Relaxed structures: Amm2 BaTiO3(010) on Pnnm FeAs2(101)

3 cells of BaTiO3(010) on 2 of FeAs2(101), with [001] along [010]; the film is strained by +4.7% and +0.2% in the plane and +0.1% along its normal. The learned potential PET-MAD placed the film on the substrate, for up to three pairs of terminations. DFT then relaxed up to 6 Å on each side of the interface, with the rest of the substrate held and the rest of the film rigid, and the same atoms of each slab alone.

The interface (72 As, 21 Ba, 36 Fe, 63 O and 21 Ti atoms), relaxed in r2SCAN+rVV10:
213
Lattice="5.9521 0 0 0 11.9447 0 0 0 56" pbc="T T F"
As 0.867 1.219 7.123
As 2.109 4.206 7.117
As 0.867 7.192 7.123
As 2.109 10.178 7.117
Fe 2.918 2.101 7.548
Fe 0.061 5.087 7.545
Fe 2.918 8.074 7.548
Fe 0.061 11.059 7.545
As 5.118 2.955 7.694
As 3.812 5.944 7.694
As 5.118 8.928 7.694
As 3.812 11.916 7.694
As 2.159 2.828 9.561
As 0.819 5.809 9.561
As 2.159 8.8 9.561
As 0.819 11.782 9.561
Fe 2.988 0.652 9.994
Fe 5.941 3.637 9.996
Fe 2.988 6.624 9.994
Fe 5.941 9.609 9.996
As 5.124 1.507 10.399
As 3.806 4.496 10.399
As 5.124 7.479 10.399
As 3.806 10.468 10.399
As 2.158 1.445 12.036
As 0.818 4.431 12.036
As 2.158 7.417 12.036
As 0.818 10.403 12.036
Fe 0 2.266 12.485
Fe 2.976 5.252 12.485
Fe 0 8.238 12.485
Fe 2.976 11.224 12.485
As 5.134 0.1 12.933
As 3.794 3.087 12.933
As 5.134 6.073 12.933
As 3.794 9.059 12.933
As 2.158 0.072 14.549
As 0.818 3.058 14.549
As 2.158 6.044 14.549
As 0.818 9.03 14.549
Fe 0 0.893 14.998
Fe 2.976 3.879 14.998
Fe 0 6.865 14.998
Fe 2.976 9.851 14.998
As 3.794 1.714 15.446
As 5.134 4.7 15.446
As 3.794 7.686 15.446
As 5.134 10.672 15.446
As 0.818 1.685 17.062
As 2.158 4.671 17.062
As 0.818 7.657 17.062
As 2.158 10.643 17.062
Fe 2.976 2.506 17.511
Fe 0 5.492 17.511
Fe 2.976 8.478 17.511
Fe 0 11.464 17.511
As 3.794 0.341 17.959
As 5.134 3.327 17.959
As 3.794 6.313 17.959
As 5.134 9.299 17.959
As 0.818 0.312 19.575
As 2.158 3.298 19.575
As 0.818 6.284 19.575
As 2.158 9.27 19.575
Fe 2.976 1.133 20.023
Fe 0 4.119 20.023
Fe 2.976 7.105 20.023
Fe 0 10.091 20.023
As 5.134 1.954 20.472
As 3.794 4.94 20.472
As 5.134 7.926 20.472
As 3.794 10.912 20.472
As 2.158 1.925 22.088
As 0.818 4.911 22.088
As 2.158 7.897 22.088
As 0.818 10.884 22.088
Fe 0 2.746 22.537
Fe 2.976 5.732 22.537
Fe 0 8.718 22.537
Fe 2.976 11.705 22.537
As 5.134 0.581 22.985
As 3.794 3.567 22.985
As 5.134 6.553 22.985
As 3.794 9.539 22.985
As 2.16 0.535 24.638
As 0.841 3.492 24.597
As 2.15 6.519 24.59
As 0.807 9.504 24.607
Fe 2.974 4.352 25.042
Fe 0.011 7.362 25.049
Fe 5.95 1.39 25.073
Fe 2.955 10.309 25.054
As 5.146 5.136 25.401
As 3.799 2.199 25.528
As 3.798 8.174 25.453
As 5.111 11.146 25.481
As 2.127 5.054 27.12
As 0.832 8.021 27.225
As 2.115 11.002 27.193
As 0.849 2.027 27.282
Fe 5.922 5.867 27.385
Fe 5.876 11.84 27.498
Fe 3.035 3.002 27.588
Fe 3.03 8.84 27.59
As 3.903 6.704 27.676
As 3.74 0.763 28.001
As 5.226 3.802 28.042
As 5.135 9.781 27.978
O 2.664 3.797 29.532
O 2.725 8.319 29.571
O 2.919 0.247 29.65
Ba 1.175 6.044 30.57
Ba 1.127 2.055 30.655
Ba 1.238 10.113 30.674
Ti 3.924 3.963 30.775
O 4.156 6.162 30.762
Ti 3.923 8.063 30.886
O 4.36 2.132 30.963
O 4.291 10.117 30.988
Ti 4.066 0.053 31.052
O 5.831 4.163 32.107
O 5.812 8.058 32.069
O 5.81 0.129 32.155
O 2.756 4.106 32.197
O 2.768 0.124 32.296
O 2.736 8.097 32.251
Ti 1.035 4.048 33.523
Ti 1.023 8 33.523
Ti 1.046 0.06 33.607
O 1.24 2.141 33.577
Ba 4.114 6.044 33.594
O 1.266 6.128 33.565
O 1.235 10.114 33.584
Ba 4.115 2.133 33.661
Ba 4.121 10.018 33.687
O 5.747 4.119 34.919
O 5.74 8.082 34.909
O 5.737 0.129 34.957
O 2.751 0.123 35.08
O 2.78 4.109 35.072
O 2.771 8.086 35.078
Ti 3.995 0.05 36.435
Ba 1.124 2.087 36.434
O 4.232 2.149 36.435
Ti 3.995 4.032 36.435
Ba 1.124 6.069 36.434
O 4.232 6.131 36.435
Ti 3.995 8.013 36.435
Ba 1.124 10.05 36.434
O 4.232 10.112 36.435
O 2.783 0.138 37.817
O 2.783 4.119 37.817
O 2.783 8.101 37.817
O 5.758 0.138 37.89
O 5.758 4.12 37.89
O 5.758 8.101 37.89
Ti 1.019 0.05 39.273
O 1.256 2.149 39.272
Ba 4.1 2.087 39.271
Ti 1.019 4.032 39.273
O 1.256 6.131 39.272
Ba 4.1 6.069 39.271
Ti 1.019 8.013 39.273
O 1.256 10.112 39.272
Ba 4.1 10.05 39.271
O 2.782 0.138 40.727
O 5.759 0.138 40.654
O 2.782 4.12 40.727
O 5.759 4.119 40.654
O 2.782 8.101 40.727
O 5.759 8.101 40.654
Ti 3.995 0.05 42.109
Ba 1.124 2.087 42.108
O 4.232 2.149 42.109
Ti 3.995 4.032 42.109
Ba 1.124 6.069 42.108
O 4.232 6.131 42.109
Ti 3.995 8.013 42.109
Ba 1.124 10.05 42.108
O 4.232 10.112 42.109
O 2.783 0.138 43.491
O 2.783 4.119 43.491
O 2.783 8.101 43.491
O 5.758 0.138 43.564
O 5.758 4.12 43.564
O 5.758 8.101 43.564
Ba 4.118 2.099 44.921
Ba 4.118 6.081 44.921
Ba 4.118 10.062 44.921
Ti 1.02 0.073 44.968
O 1.239 2.145 44.963
Ti 1.02 4.055 44.968
O 1.239 6.126 44.963
Ti 1.02 8.037 44.968
O 1.239 10.108 44.963
O 2.734 0.131 46.288
O 2.734 4.113 46.288
O 2.734 8.094 46.288
O 5.801 0.128 46.384
O 5.801 4.11 46.384
O 5.801 8.091 46.384
Ti 3.791 0.115 47.748
Ti 3.791 4.096 47.748
Ti 3.791 8.078 47.748
Ba 1.082 2.107 47.821
O 4.268 2.12 47.814
Ba 1.082 6.089 47.821
O 4.268 6.102 47.814
Ba 1.082 10.07 47.821
O 4.268 10.083 47.814
O 2.519 0.119 48.912
O 2.519 4.101 48.912
O 2.519 8.082 48.912

The strained slab of Amm2 BaTiO3(010) alone (21 Ba, 63 O and 21 Ti atoms), relaxed in r2SCAN+rVV10:
105
Lattice="5.9521 0 0 0 11.9447 0 0 0 33.6" pbc="T T F"
O 2.493 0.072 7.167
O 2.494 4.054 7.167
O 2.494 8.035 7.167
Ba 1.042 2.059 8.244
Ba 1.043 6.04 8.244
Ba 1.042 10.022 8.244
Ti 3.751 0.071 8.348
O 4.201 2.066 8.295
Ti 3.751 4.052 8.348
O 4.2 6.048 8.296
Ti 3.751 8.034 8.348
O 4.201 10.03 8.295
O 5.749 0.077 9.661
O 5.748 4.058 9.66
O 5.748 8.04 9.66
O 2.675 0.081 9.8
O 2.675 4.062 9.8
O 2.675 8.044 9.8
Ti 0.954 0.03 11.094
O 1.175 2.09 11.098
Ti 0.954 4.012 11.094
O 1.175 6.072 11.098
Ti 0.954 7.994 11.094
O 1.175 10.053 11.098
Ba 4.05 2.052 11.153
Ba 4.05 6.033 11.153
Ba 4.05 10.015 11.153
O 5.667 0.086 12.469
O 5.667 4.067 12.468
O 5.667 8.049 12.469
O 2.703 0.082 12.605
O 2.703 4.064 12.605
O 2.703 8.045 12.605
Ti 3.934 0.009 13.963
Ba 1.063 2.046 13.961
O 4.171 2.109 13.963
Ti 3.934 3.991 13.963
Ba 1.063 6.028 13.961
O 4.171 6.09 13.963
Ti 3.934 7.973 13.963
Ba 1.063 10.01 13.961
O 4.171 10.072 13.963
O 2.721 0.097 15.345
O 2.721 4.079 15.345
O 2.721 8.06 15.345
O 5.697 0.098 15.418
O 5.697 4.079 15.418
O 5.697 8.061 15.418
Ti 0.958 0.009 16.8
Ba 4.039 2.046 16.799
O 1.195 2.109 16.8
Ti 0.958 3.991 16.8
Ba 4.039 6.028 16.799
O 1.195 6.09 16.8
Ti 0.958 7.973 16.8
Ba 4.039 10.01 16.799
O 1.195 10.072 16.8
O 5.697 0.097 18.182
O 5.697 4.079 18.182
O 5.697 8.06 18.182
O 2.72 0.098 18.254
O 2.72 4.079 18.254
O 2.72 8.061 18.254
Ti 3.934 0.009 19.637
Ba 1.063 2.046 19.635
O 4.171 2.109 19.637
Ti 3.934 3.991 19.637
Ba 1.063 6.028 19.635
O 4.171 6.09 19.637
Ti 3.934 7.973 19.637
Ba 1.063 10.01 19.635
O 4.171 10.072 19.637
O 2.721 0.097 21.019
O 2.721 4.079 21.019
O 2.721 8.06 21.019
O 5.697 0.098 21.091
O 5.697 4.079 21.091
O 5.697 8.061 21.091
Ba 4.056 2.059 22.448
Ba 4.056 6.04 22.448
Ba 4.056 10.022 22.448
Ti 0.959 0.033 22.495
O 1.177 2.104 22.491
Ti 0.959 4.014 22.495
O 1.177 6.086 22.491
Ti 0.959 7.996 22.495
O 1.177 10.067 22.491
O 2.673 0.091 23.815
O 2.673 4.072 23.815
O 2.673 8.054 23.815
O 5.74 0.088 23.912
O 5.74 4.069 23.912
O 5.74 8.051 23.912
Ti 3.73 0.074 25.276
Ba 1.021 2.067 25.349
O 4.206 2.079 25.342
Ti 3.73 4.056 25.276
Ba 1.021 6.048 25.349
O 4.206 6.061 25.342
Ti 3.73 8.037 25.276
Ba 1.021 10.03 25.349
O 4.206 10.043 25.342
O 2.458 0.079 26.44
O 2.458 4.061 26.44
O 2.458 8.042 26.44
